Relaxed structures from a DFT study of the reaction Al(CH3)3(g) + H* → Al(CH3)2* + CH4(g) (exchange with a surface group; the molecule's C atom bonds to the surface group's H atom, and the rest of the molecule stays on the surface) at a surface N atom on H-covered GaN(000-1)

They can include metastable forms and reference structures, such as a clean host or a free molecule. Learned potentials proposed many of the starting structures, and made any amorphous part.

A slab (AlC3Ga48H36N51), relaxed in r2SCAN+rVV10 with the first 45 atoms held:
139
Lattice="11.0051 0 0 -5.5026 9.5307 0 0 0 27.5" pbc="T T F"
H 0.884 0.057 6
H 2.359 0.795 6
H 7.762 2.325 6
H 6.386 3.234 6
H 7.861 3.972 6
H 2.26 5.502 6
H 0.884 6.411 6
H 2.359 7.149 6
H -3.243 8.679 6
N 1.834 0 6.337
N 7.337 3.177 6.337
N 1.834 6.354 6.337
H 7.337 0 6.707
H -0.917 1.588 6.707
H 4.586 1.588 6.707
H 1.834 3.177 6.707
H -0.917 4.765 6.707
H 4.585 4.765 6.707
H -3.668 6.354 6.707
H -0.917 7.942 6.707
H 4.585 7.942 6.707
Ga 1.834 0 8.277
Ga 7.337 0 8.277
Ga -0.917 1.588 8.277
Ga 4.586 1.588 8.277
Ga 1.834 3.177 8.277
Ga 7.337 3.177 8.277
Ga -0.917 4.765 8.277
Ga 4.585 4.765 8.277
Ga -3.668 6.354 8.277
Ga 1.834 6.354 8.277
Ga -0.917 7.942 8.277
Ga 4.585 7.942 8.277
N 3.668 0 8.915
N 9.171 0 8.915
N 0.917 1.588 8.915
N 6.42 1.588 8.915
N -1.834 3.177 8.915
N 3.668 3.177 8.915
N 0.917 4.765 8.915
N 6.42 4.765 8.915
N -1.834 6.354 8.915
N 3.668 6.354 8.915
N -4.585 7.942 8.915
N 0.917 7.942 8.915
Ga 9.172 0 10.85
Ga 3.668 3.176 10.85
Ga -1.835 6.354 10.85
Ga 3.665 0 10.861
Ga 0.919 1.586 10.861
Ga 6.422 1.593 10.864
Ga 9.165 3.177 10.864
Ga 0.919 4.769 10.864
Ga 6.423 4.76 10.864
Ga 3.664 6.354 10.864
Ga -4.584 7.945 10.86
Ga 0.919 7.938 10.864
N 1.834 0 11.512
N 7.337 0.001 11.5
N -0.914 1.589 11.505
N 4.584 1.586 11.505
N 1.833 3.174 11.506
N 7.337 3.177 11.52
N -0.918 4.765 11.5
N 4.586 4.764 11.5
N -3.67 6.356 11.505
N 1.834 6.354 11.513
N -0.919 7.944 11.505
N 4.588 7.943 11.505
Ga 7.325 0.002 13.44
Ga -0.915 1.595 13.446
Ga 4.59 1.583 13.446
Ga 1.827 3.177 13.447
Ga -0.913 4.754 13.44
Ga 4.593 4.775 13.44
Ga 7.329 6.353 13.446
Ga -0.913 7.948 13.446
Ga 4.588 7.936 13.446
Ga 1.834 0 13.45
Ga 7.337 3.177 13.473
Ga 1.834 6.354 13.464
N 3.663 0.002 14.112
N 9.168 0.002 14.091
N 0.919 1.583 14.112
N 6.412 1.58 14.102
N -1.823 3.175 14.102
N 3.671 3.178 14.091
N 0.911 4.757 14.091
N 6.416 4.776 14.103
N -1.835 6.351 14.091
N 3.678 6.353 14.091
N -4.581 7.947 14.111
N 0.913 7.952 14.091
Ga 3.672 3.186 16.01
Ga 0.953 4.832 16.05
Ga -1.828 6.346 16.01
Ga 3.592 6.352 16.05
Ga 0.957 7.877 16.049
Ga 3.659 9.529 16.01
Ga 0.939 1.557 16.053
Ga 6.456 1.653 16.064
Ga 9.097 3.176 16.063
Ga 6.457 4.702 16.063
Ga -4.569 7.977 16.052
Ga -1.872 9.527 16.052
N 7.33 0 16.639
N 4.579 1.59 16.64
N 10.089 1.582 16.639
N 1.836 3.183 16.611
N -0.914 4.76 16.639
N 4.589 4.771 16.639
N -3.664 6.358 16.639
N -0.913 7.938 16.611
N 4.579 7.941 16.611
N 7.337 3.177 16.684
N 1.834 6.354 16.671
N 1.834 0 16.761
H 1.843 3.171 17.631
H -0.926 7.938 17.63
H 4.586 7.952 17.63
H 4.566 1.601 17.66
H 10.086 1.565 17.66
H -0.915 4.78 17.659
H 4.571 4.76 17.659
H -3.648 6.365 17.66
H 1.846 9.521 17.659
Al -3.669 9.529 18.725
H 0.584 2.382 19.121
H 5.894 7.256 19.121
H -0.983 9.426 19.129
H -1.731 7.858 19.444
C 1.457 1.82 19.478
H 2.313 2.509 19.456
C 5.944 8.294 19.475
H 4.92 8.691 19.45
C -1.905 8.942 19.478
H 1.266 1.649 20.545
H 6.185 8.216 20.544
H -1.963 9.181 20.547

A slab (AlC2Ga48H32N51), relaxed in r2SCAN+rVV10 with the first 45 atoms held:
134
Lattice="11.0051 0 0 -5.5026 9.5307 0 0 0 27.5" pbc="T T F"
H 0.884 0.057 6
H 2.359 0.795 6
H 7.762 2.325 6
H 6.386 3.234 6
H 7.861 3.972 6
H 2.26 5.502 6
H 0.884 6.411 6
H 2.359 7.149 6
H -3.243 8.679 6
N 1.834 0 6.337
N 7.337 3.177 6.337
N 1.834 6.354 6.337
H 7.337 0 6.707
H -0.917 1.588 6.707
H 4.586 1.588 6.707
H 1.834 3.177 6.707
H -0.917 4.765 6.707
H 4.585 4.765 6.707
H -3.668 6.354 6.707
H -0.917 7.942 6.707
H 4.585 7.942 6.707
Ga 1.834 0 8.277
Ga 7.337 0 8.277
Ga -0.917 1.588 8.277
Ga 4.586 1.588 8.277
Ga 1.834 3.177 8.277
Ga 7.337 3.177 8.277
Ga -0.917 4.765 8.277
Ga 4.585 4.765 8.277
Ga -3.668 6.354 8.277
Ga 1.834 6.354 8.277
Ga -0.917 7.942 8.277
Ga 4.585 7.942 8.277
N 3.668 0 8.915
N 9.171 0 8.915
N 0.917 1.588 8.915
N 6.42 1.588 8.915
N -1.834 3.177 8.915
N 3.668 3.177 8.915
N 0.917 4.765 8.915
N 6.42 4.765 8.915
N -1.834 6.354 8.915
N 3.668 6.354 8.915
N -4.585 7.942 8.915
N 0.917 7.942 8.915
Ga 3.672 3.179 10.847
Ga 3.666 9.522 10.845
Ga 0.918 1.587 10.86
Ga 6.422 1.593 10.864
Ga 9.164 3.187 10.86
Ga 0.92 4.776 10.862
Ga 6.42 4.768 10.867
Ga -1.835 6.353 10.856
Ga 3.661 6.353 10.872
Ga -4.583 7.94 10.857
Ga 0.92 7.929 10.868
Ga -1.832 9.529 10.858
N 4.583 1.587 11.504
N 10.078 1.589 11.473
N 1.836 3.183 11.487
N 7.334 3.183 11.509
N -0.911 4.769 11.514
N 4.586 4.766 11.51
N 1.834 6.35 11.54
N -3.669 6.36 11.524
N -0.917 7.942 11.511
N 4.594 7.939 11.514
N -3.666 9.524 11.494
N 1.831 9.525 11.494
Ga 4.59 1.589 13.447
Ga 10.055 1.595 13.399
Ga 1.838 3.201 13.422
Ga -3.66 9.516 13.424
Ga 1.816 9.518 13.432
Ga 7.332 3.191 13.457
Ga -0.89 4.756 13.463
Ga 4.588 4.775 13.455
Ga 1.831 6.334 13.508
Ga -3.675 6.365 13.474
Ga -0.911 7.942 13.452
Ga 4.601 7.932 13.459
N 0.903 1.587 13.973
N 6.424 1.581 14.072
N -1.831 3.181 14.076
N 3.665 3.179 14.098
N 6.413 4.784 14.109
N -1.829 6.35 14.115
N 3.684 6.359 14.118
N 0.908 7.943 14.112
N -1.839 9.529 14.101
N 3.661 9.523 14.07
N 0.923 4.733 14.168
N -4.573 7.967 14.166
Ga 0.881 1.609 15.849
Ga 3.629 0.023 16.038
Ga 6.476 1.659 16.022
Ga 3.619 3.164 16.037
Ga 9.083 3.19 16.031
Ga -1.819 6.338 16.033
Ga 3.646 9.523 15.984
Ga 6.439 4.714 16.068
Ga 3.599 6.35 16.078
Ga 0.95 7.85 16.072
Ga -4.539 8.061 16.134
Ga 1.006 4.718 16.199
N 10.065 1.588 16.524
N 4.626 1.589 16.577
N 4.572 4.757 16.648
N -0.934 7.953 16.65
N 1.824 9.52 16.624
N 7.334 3.189 16.673
N -0.911 4.746 16.666
N 1.838 6.329 16.704
N -3.667 6.386 16.666
N 4.591 7.961 16.661
N 1.837 0.159 16.772
N 1.841 3.016 16.785
H -0.858 1.586 17.539
H 7.356 0.016 17.644
H 4.646 1.606 17.594
H -0.973 4.727 17.685
H 4.548 4.729 17.667
H -3.638 6.343 17.686
H -0.938 7.948 17.67
H 4.528 7.994 17.679
Al 1.904 1.593 18.208
H 4.128 0.633 19.291
H -0.324 0.692 19.324
H -0.386 2.451 19.255
C 3.493 1.52 19.41
C 0.291 1.599 19.384
H 4.16 2.391 19.376
H 3.121 1.478 20.438
H 0.629 1.652 20.425
